Relaxed structures: amorphous Si61Ba30P9 oxide

A learned potential made each cell by melting and quenching, and DFT then relaxed it at 0 K.

A cell of the glass, with its volume free (Ba11O65P4Si22), relaxed in r2SCAN+rVV10:
102
Lattice="11.5553 0 0 0 11.5553 0 0 0 11.5553" pbc="T T T"
O 0.243 5.208 0.075
O 6.539 10.048 0.134
Ba 2.39 1.446 0.447
O 10.157 7.212 0.36
O 11.44 0.069 0.456
Si 0.105 6.719 0.622
Ba 8.172 0.392 0.667
O 7.935 3.81 0.835
O 2.461 4.103 0.795
Si 4.444 7.534 0.901
O 3.741 8.934 1.021
O 8.416 8.697 1.329
O 6.019 7.671 1.404
Si 6.806 9.118 1.374
O 3.802 6.249 1.641
Si 3.246 4.8 2.038
O 0.64 9.72 2.02
P 11.514 11.057 2.022
O 6.418 2.219 2.057
P 7.742 3.142 2.159
O 0.363 6.814 2.226
O 3.945 1.14 2.506
O 8.848 2.172 2.51
O 4.382 3.804 2.528
O 10.081 11.052 2.515
O 0.823 0.579 2.677
Si 4.942 2.309 2.845
O 6.686 9.979 2.78
O 2.13 5.06 3.194
Ba 3.056 10.313 3.237
O 7.449 4.135 3.287
Si 1.262 6.378 3.493
Ba 9.325 7.678 3.822
O 2.229 7.56 4.098
O 5.311 2.332 4.439
O 9.674 4.592 4.391
Si 6.914 10.313 4.38
Ba 10.386 1.364 4.506
O 4.642 6.587 4.525
O 7.124 0.378 4.602
O 7.332 5.99 4.638
O 0.118 6.126 4.618
Si 8.093 4.442 4.884
O 8.132 9.527 5.013
O 5.451 9.934 5.047
O 0.406 3.39 5.126
Si 11.089 4.694 5.221
Si 6.566 1.757 5.251
O 7.795 2.807 5.335
Si 3.272 7.018 5.325
Si 5.975 6.328 5.432
O 1.908 10.923 5.618
O 3.681 8.413 6.129
O 2.468 6.027 6.245
O 5.6 5.06 6.345
O 6.205 7.679 6.302
Si 5.204 9.002 6.399
O 8.356 4.813 6.517
O 9.56 7.236 6.63
Ba 0.675 8.293 6.73
O 3.336 1.096 6.783
O 6.023 1.542 6.788
O 10.885 5.026 6.825
P 2.247 11.486 6.967
O 10.078 1.398 7.213
O 10.741 10.349 7.189
Si 9.447 5.773 7.317
O 1.022 0.795 7.505
Si 4.607 1.793 7.542
Ba 1.542 3.694 7.55
O 4.2 3.372 7.616
O 5.643 9.723 7.73
Si 10.994 0.239 7.799
Ba 8.397 9.123 7.832
Si 5.187 4.695 7.864
O 2.664 10.515 8.012
Ba 8.45 2.889 8.448
O 4.35 5.973 8.467
O 6.4 4.312 8.768
O 9.178 5.47 8.851
O 4.719 1.198 9.031
O 0.031 7.946 9.07
O 2.697 7.953 9.368
O 10.857 0.173 9.471
Si 3.502 6.558 9.702
Si 1.209 8.342 10.022
Ba 4.512 10.036 10.007
O 2.395 5.449 10.065
O 1.228 3.108 10.223
O 6.85 1.675 10.279
O 8.167 8.02 10.271
O 1.136 9.965 10.384
P 5.335 1.766 10.469
Ba 7.263 5.641 10.726
Si 11.272 10.709 10.657
O 4.714 3.091 10.761
O 4.576 6.979 10.868
Si 1.542 4.43 11.02
O 9.997 9.765 11.001
O 4.797 0.666 11.373
Si 9.166 8.408 11.42
O 1.229 7.622 11.477

A cell of the glass, with its volume free (Ba11O62P2Si23), relaxed in r2SCAN+rVV10:
98
Lattice="11.4286 0 0 0 11.4286 0 0 0 11.4286" pbc="T T T"
Si 8.341 6.448 0.285
O 6.024 10.94 0.518
Ba 10.471 2.313 0.576
O 2.755 7.851 0.576
Ba 6.591 2.537 0.923
O 9.744 5.849 0.946
O 0.402 0.221 0.956
O 3.835 3.032 0.977
O 8.597 10.329 1.083
Ba 3.457 0.34 1.194
O 0.485 9.133 1.317
O 0.578 6.613 1.378
O 7.421 7.038 1.397
Ba 5.339 8.469 1.502
Si 1.529 7.925 1.614
O 2.192 4.686 2.104
O 4.924 5.277 2.056
P 10.753 6.008 2.081
Si 0.305 10.577 2.093
Si 3.772 4.212 2.161
O 11.171 4.505 2.271
O 8.712 1.105 2.525
Si 8.85 10.895 2.568
O 7.998 3.578 2.843
O 5.549 1.185 2.897
O 1.072 2.567 2.983
O 3.924 9.929 3.013
O 10.383 10.569 3.013
P 1.118 4.045 3.076
O 2.017 8.095 3.161
O 1.48 10.703 3.213
O 10.318 6.711 3.301
O 3.798 3.41 3.585
Ba 6.938 5.865 3.634
O 7.872 10.278 3.639
Si 8.457 2.299 3.664
Si 2.603 9.585 3.798
O 6.194 8.341 4.198
O 1.128 4.841 4.331
Si 5.906 1.079 4.425
O 9.856 2.484 4.454
O 7.387 1.731 4.757
Si 6.865 9.651 4.762
Si 4.07 3.364 5.161
O 5.952 11.001 5.159
O 4.877 1.957 5.401
O 2.371 9.605 5.373
O 4.853 4.787 5.501
Ba 0.728 7.214 5.474
Ba 0.318 0.14 5.674
Si 10.058 2.89 6.036
O 0.241 3.005 6.138
O 2.793 3.267 6.123
O 7.859 9.377 6.066
O 9.348 4.363 6.212
O 9.249 7.019 6.329
O 10.563 9.323 6.277
O 7.052 5.632 6.433
Si 9.184 8.65 6.67
O 9.621 1.657 6.926
Si 1.445 3.821 6.871
Si 5.491 5.402 6.885
Si 8.612 5.623 6.89
O 1.217 5.377 7.097
Ba 3.972 11.243 7.209
O 4.875 6.773 7.45
O 5.344 4.233 7.95
O 5.386 9.395 7.895
Ba 7.871 0.361 8.091
O 1.66 0.536 8.051
O 5.691 1.561 8.232
O 9.001 8.755 8.305
O 1.494 3.2 8.383
O 8.722 5.56 8.485
Si 5.243 7.971 8.546
Si 5.872 3.002 8.846
Si 1.479 1.741 9.126
O 7.474 3.274 9.144
O 6.707 7.524 9.192
Si 8.025 8.377 9.551
Si 8.532 4.415 9.657
Ba 0.672 5.568 9.674
O 1.461 8.037 9.663
O 4.194 7.892 9.808
O 0.164 1.455 9.964
Ba 0.184 10.323 10.013
O 9.957 3.935 10.101
O 2.772 1.94 10.212
O 7.667 9.83 10.152
O 5.075 3.191 10.256
Si 2.795 8.511 10.412
O 2.756 4.663 10.587
O 8.909 7.531 10.621
O 2.816 10.096 10.645
O 8.099 0.891 10.84
Si 3.507 3.314 10.767
O 7.747 5.149 10.92
Si 7.515 10.925 11.385

A cell of the glass, with its volume free (Ba11O65P4Si22), relaxed in r2SCAN+rVV10:
102
Lattice="11.693 0 0 0 11.693 0 0 0 11.693" pbc="T T T"
O 9.126 0.972 0.051
O 6.195 8.768 0.261
Si 0.632 10.128 0.272
O 0.502 5.266 0.41
O 11.296 11.327 0.581
Si 10.541 5.307 0.745
O 2.904 5.208 0.864
O 8.923 10.133 1.045
Si 9.69 11.532 1.034
O 4.068 7.501 1.145
O 6.956 5.856 1.246
Ba 1.546 1.629 1.437
O 10.177 6.704 1.406
O 1.21 9.444 1.634
O 3.631 10.393 1.568
O 6.345 1.223 1.756
O 10.511 4.088 1.928
Si 3.574 6.239 1.979
Ba 6.532 10.435 2.119
O 6.265 3.688 2.206
P 6.378 5.205 2.439
O 3.92 2.322 2.529
O 9.858 0.415 2.59
Si 5.501 2.228 2.626
Si 2.371 10.102 2.642
O 4.906 5.639 2.774
O 2.5 6.542 3.13
O 0.852 3.266 3.215
P 11.304 4.131 3.297
O 1.981 11.482 3.314
O 7.282 5.388 3.69
O 2.881 9.009 3.732
O 11.494 5.498 3.813
Ba 10.127 7.672 3.815
O 11.045 10.08 4.039
Si 10.302 11.469 4.013
O 7.899 9.238 4.106
O 5.872 2.156 4.266
O 10.318 3.341 4.288
Si 2.426 7.579 4.407
O 11.278 0.895 4.798
Ba 2.729 1.838 4.779
O 6.465 11.317 4.867
O 9.044 11.455 5.073
Si 7.827 10.378 5.183
O 1.137 7.752 5.307
Si 6.184 1.107 5.438
Si 10.926 2.344 5.422
Si 7.512 5.46 5.35
O 3.613 7.031 5.428
O 5.957 5.79 5.792
O 8.653 6.434 5.791
O 7.751 3.981 6.022
O 0.625 2.808 6.1
Si 4.998 7.011 6.211
O 5.664 8.47 6.163
Ba 0.666 10.17 6.26
O 4.833 1.13 6.35
O 7.314 1.537 6.5
O 9.832 2.288 6.608
O 7.672 9.981 6.778
O 2.778 11.355 6.758
Si 8.301 2.742 6.94
O 2.774 4.039 7.075
Si 4.15 0.045 7.421
Si 1.244 3.661 7.382
Si 6.287 9.389 7.364
O 5.233 10.557 7.721
O 0.254 4.85 7.785
O 4.694 6.696 7.812
Ba 5.304 3.715 8.012
Ba 2.002 6.695 8.012
Ba 9.509 5.661 8.403
O 8.25 3.046 8.497
O 0.595 8.696 8.482
O 1.239 2.529 8.607
O 4.054 0.962 8.748
O 6.504 8.422 8.661
O 6.898 5.751 8.95
Si 5.865 6.941 9
O 10.742 10.543 9.036
O 10.013 8.104 9.364
P 11.141 9.122 9.386
Ba 10.307 1.304 9.521
Si 1.553 2.854 10.166
Si 4.303 1.43 10.288
O 5.465 2.503 10.308
O 2.044 4.447 10.32
O 5.017 6.955 10.376
O 2.861 2.071 10.734
O 1.999 6.858 10.782
O 11.663 9.087 10.914
O 3.836 9.22 10.861
O 0.304 2.484 11.043
O 4.454 0.101 11.217
O 9.666 4.912 11.16
O 1.919 10.941 11.321
P 1.835 5.546 11.428
Si 4.834 8.101 11.526
Ba 7.65 3.052 11.628
Ba 8.529 7.846 11.56
Si 3.483 10.578 11.637

A cell of the glass, with its volume free (Ba11O65P4Si22), relaxed in r2SCAN+rVV10:
102
Lattice="11.7398 0 0 0 11.7398 0 0 0 11.7398" pbc="T T T"
Si 6.066 1.132 0.007
Ba 1.192 9.163 0.092
O 10.3 5.246 0.218
Si 8.534 8.312 0.445
O 8.814 9.878 0.441
Si 8.822 11.522 0.356
O 6.367 2.55 0.808
O 4.978 0.414 0.923
O 4.617 7.398 0.912
Ba 2.328 1.659 1.086
O 2.924 10.639 1.114
O 7.178 7.843 1.219
O 9.734 7.558 1.281
O 1.68 4.988 1.37
O 9.127 0.527 1.688
Si 9.985 5.943 1.66
Si 4.326 10.901 1.738
Si 5.705 8.182 1.788
O 5.482 9.769 1.785
O 5.808 4.674 1.916
O 11.673 10.454 2.043
O 1.26 7.626 2.056
P 5.77 3.183 2.206
O 8.661 5.31 2.241
Si 1.146 6.115 2.442
O 4.422 2.609 2.533
O 11.243 5.829 2.666
O 0.675 1.028 2.966
P 0.285 11.336 3.201
O 6.782 2.851 3.31
O 5.623 7.651 3.331
O 4.065 11.424 3.299
Ba 10.641 8.572 3.74
Ba 9.028 1.371 3.931
O 1.821 5.704 3.875
O 1.531 10.616 3.971
Ba 7.033 5.458 4.2
O 3.535 9.019 4.236
O 8.27 9.152 4.329
O 10.959 11.217 4.32
Si 3.125 10.586 4.36
Si 4.908 8.292 4.661
O 7.062 11.628 4.773
Ba 5.127 1.556 5.124
Si 7.342 10.098 5.203
Si 1.161 5.916 5.334
O 5.856 9.321 5.449
O 0.137 4.609 5.537
O 4.593 6.966 5.554
O 0.309 7.228 5.563
O 10.883 2.295 5.76
O 3.279 11.261 5.797
O 6.619 3.844 6.216
Ba 0.791 0.139 6.34
O 1.57 2.674 6.331
P 0.175 3.251 6.265
O 2.373 5.714 6.464
Si 3.551 6.821 6.828
O 7.936 10.201 6.752
O 2.918 8.178 7.306
O 8.932 4.004 7.504
Si 7.304 3.825 7.635
O 4.678 1.858 7.764
O 11.568 3.63 7.785
O 4.485 6.061 7.961
Ba 0.141 7.951 8.082
O 9.405 7.879 8.203
Si 7.832 10.916 8.166
O 9.036 0.257 8.334
Ba 3.97 10.216 8.346
O 6.401 11.7 8.345
O 7.14 2.479 8.552
Ba 2.825 3.369 8.613
Si 10.124 3.798 8.562
O 6.716 7.602 8.551
Si 5.876 1.477 8.716
O 6.779 4.981 8.713
O 2.235 0.748 8.803
Si 5.826 6.293 8.848
O 11.521 0.632 8.877
O 1.123 10.289 9.021
Si 8.181 8.195 9.118
O 7.875 9.797 9.33
O 10.242 5.128 9.444
P 1.122 0.005 9.525
Si 10.007 0.887 9.462
O 9.868 2.509 9.521
O 5.423 1.497 10.297
O 3.895 8.614 10.346
O 5.368 6.311 10.416
O 11.576 7.2 10.515
O 0.802 4.732 10.618
Si 11.203 5.681 10.654
O 8.345 7.645 10.699
O 9.852 0.163 10.867
O 1.078 0.168 11.005
O 2.818 6.323 11.099
Si 4.153 7.255 11.092
O 3.04 3.625 11.217
O 7.363 0.247 11.467
Si 2.165 4.904 11.554
Ba 7.418 4.924 11.632

A cell of the glass, with its volume free (Ba11O62P2Si23), relaxed in r2SCAN+rVV10:
98
Lattice="11.589 0 0 0 11.589 0 0 0 11.589" pbc="T T T"
O 10.258 1.32 0.13
Ba 6.863 2.006 0.063
O 4.436 5.883 0.093
O 9.651 6.069 0.329
Si 8.6 4.88 0.48
O 4.976 10.719 0.457
O 6.997 5.448 0.618
O 1.473 7.209 0.75
Ba 10.777 8.315 0.74
O 2.272 11.032 0.68
O 2.284 4.709 1.09
O 3.414 8.648 1.097
Ba 7.295 9.569 1.133
Si 3.643 10.265 1.161
Si 9.792 0.61 1.516
O 8.206 0.459 1.672
O 5.106 3.413 1.687
O 0.003 3.647 1.919
O 8.911 4.016 1.919
P 2.291 7.816 1.863
O 10.548 10.836 1.903
O 2.558 2.348 2.131
Si 1.608 3.73 2.134
Si 4.191 2.491 2.579
O 10.2 1.687 2.738
Si 10.163 3.321 2.694
Ba 5.306 5.633 2.738
O 1.384 8.699 2.737
O 4.967 1.091 2.756
O 3.063 6.864 2.785
O 3.641 10.521 2.797
O 8.983 8.259 2.982
O 6.307 10.394 3.385
Si 4.969 11.211 3.438
Ba 1.141 11.371 3.415
O 1.749 4.28 3.678
O 4.041 3.182 4.075
Ba 8.804 10.93 4.169
O 10.072 3.715 4.269
O 10.306 6.275 4.394
Si 9.497 7.716 4.38
Si 2.53 3.272 4.738
Ba 1.404 6.721 4.906
O 1.775 1.924 5.017
O 10.597 8.772 4.985
O 4.461 11.442 5.02
Si 10.158 4.924 5.372
O 8.27 7.592 5.479
O 0.073 10.967 5.781
O 6.749 0.066 5.9
O 2.761 4.253 6.035
O 9.15 0.974 6.249
O 8.759 5.162 6.213
P 5.335 11.032 6.223
O 11.397 4.715 6.332
Si 11.451 9.457 6.271
O 1.153 8.551 6.57
O 5.312 9.631 6.629
Si 8.121 6.576 6.755
Ba 11.52 1.815 6.87
O 4.959 2.982 6.942
Si 7.889 0.55 7.057
O 6.573 6.345 7.138
Si 3.68 3.932 7.321
O 4.845 0.369 7.409
O 10.424 9.326 7.549
O 4.232 5.324 7.828
O 7.102 1.723 7.898
Si 5.502 1.81 7.897
O 8.938 7.165 8.034
O 7.891 10.808 7.999
Si 5.441 6.315 8.327
O 2.817 3.047 8.393
O 4.701 7.659 8.662
Si 9.953 8.284 8.704
Ba 2.091 7.836 9
O 9.773 0.304 9.328
O 4.962 1.924 9.417
O 11.465 2.296 9.494
O 11.102 7.552 9.524
Ba 5.337 9.868 9.524
Si 8.595 10.794 9.49
O 6.14 5.626 9.645
Si 3.421 2.432 9.79
O 9.123 9.26 9.768
O 2.735 10.176 9.811
Ba 10.994 4.865 9.885
O 2.109 5.511 10.13
Si 10.916 1.024 10.258
O 2.59 1.203 10.325
O 0.411 11.392 10.469
O 7.503 11.155 10.578
Si 2.017 11.302 10.656
O 3.685 3.543 10.882
O 8.636 3.802 10.895
Si 5.978 6.265 11.143
Si 3.075 5.019 11.279
O 6.229 7.82 11.259

A cell of the glass, with its volume free (Ba11O65P4Si22), relaxed in r2SCAN+rVV10:
102
Lattice="11.7607 0 0 0 11.7607 0 0 0 11.7607" pbc="T T T"
O 1.363 0.923 0.043
Si 2.896 0.738 0.373
O 10.88 5.007 0.67
Si 4.343 9.809 0.792
Si 11.206 6.606 0.889
O 3.258 11.016 0.944
O 2.031 3.932 1.096
O 8.482 3.816 1.183
Si 8.392 7.609 1.44
O 9.471 0.324 1.488
Ba 7.117 1.566 1.523
O 3.722 8.571 1.507
O 3.41 1.693 1.638
O 10.844 2.549 1.568
Si 10.02 3.978 1.564
O 5.67 10.394 1.612
O 0.734 6.999 1.7
O 9.941 7.323 1.654
O 7.989 9.131 1.78
Ba 3.096 6.214 1.871
Si 2.509 2.949 2.227
Ba 1.236 9.521 2.245
O 7.521 6.51 2.299
Si 10.218 1.318 2.452
Si 6.888 9.953 2.622
O 10.22 4.493 3.137
O 1.377 2.381 3.246
O 3.468 3.806 3.235
O 11.287 0.554 3.435
O 5.577 5.142 3.379
O 7.257 11.292 3.394
O 9.175 2.107 3.57
O 5.725 2.432 3.694
Si 7.046 5.748 3.652
O 6.239 8.881 3.734
O 2.057 11.619 3.869
Si 1.001 1.017 4.012
Si 4.878 3.752 4.042
O 2.288 7.827 4.013
Ba 4.625 0.085 4.097
Si 9.307 3.658 4.153
O 7.883 4.469 4.23
O 8.625 8.817 4.547
O 7.047 6.834 4.893
P 7.228 8.412 4.903
P 2.827 8.055 5.374
O 3.15 9.644 5.533
O 0.806 1.511 5.597
O 4.619 3.905 5.618
Ba 8.718 11.28 5.604
O 9.755 3.513 5.696
O 4.021 7.286 5.819
O 6.756 8.976 6.209
O 6.334 0.437 6.446
O 0.278 4.822 6.362
O 1.642 7.898 6.448
Ba 6.817 3.145 6.651
Si 10.613 4.409 6.807
O 1.229 11.113 6.752
Si 2.732 10.537 6.855
O 3.806 11.747 6.916
O 10.777 0.401 7.018
P 0.468 0.746 6.955
Ba 2.4 3.828 7.013
O 9.563 5.591 7.253
Si 5.303 0.143 7.618
Ba 5.577 7.466 7.956
Si 1.98 8.086 8.047
O 1.11 1.526 8.058
O 2.806 9.513 8.106
O 10.67 3.421 8.166
O 7.039 5.324 8.194
O 8.365 2.405 8.495
Si 8.557 5.712 8.511
O 3.024 6.927 8.47
O 5.475 10.542 8.513
O 5.259 1.418 8.661
O 0.709 8.129 9.006
P 9.507 3.07 9.184
O 8.591 7.195 9.151
O 2.534 4.614 9.505
O 9.077 4.565 9.646
Si 3.096 6.054 9.918
O 7.029 9.107 9.899
Si 5.937 10.277 10.064
Si 5.369 1.343 10.316
O 10.098 2.344 10.347
Si 8.439 8.339 10.32
O 4.603 6.132 10.437
O 9.556 9.394 10.531
O 6.326 11.755 10.638
Si 0.797 7.975 10.665
O 3.867 1.016 10.845
Ba 0.781 3.307 10.79
O 2.098 6.947 10.891
O 6.028 2.566 11.049
O 4.758 9.662 10.978
Ba 10.893 11.423 10.953
O 11.26 7.077 11.086
Ba 6.72 4.949 11.199
O 0.862 9.372 11.411
O 8.004 7.387 11.63
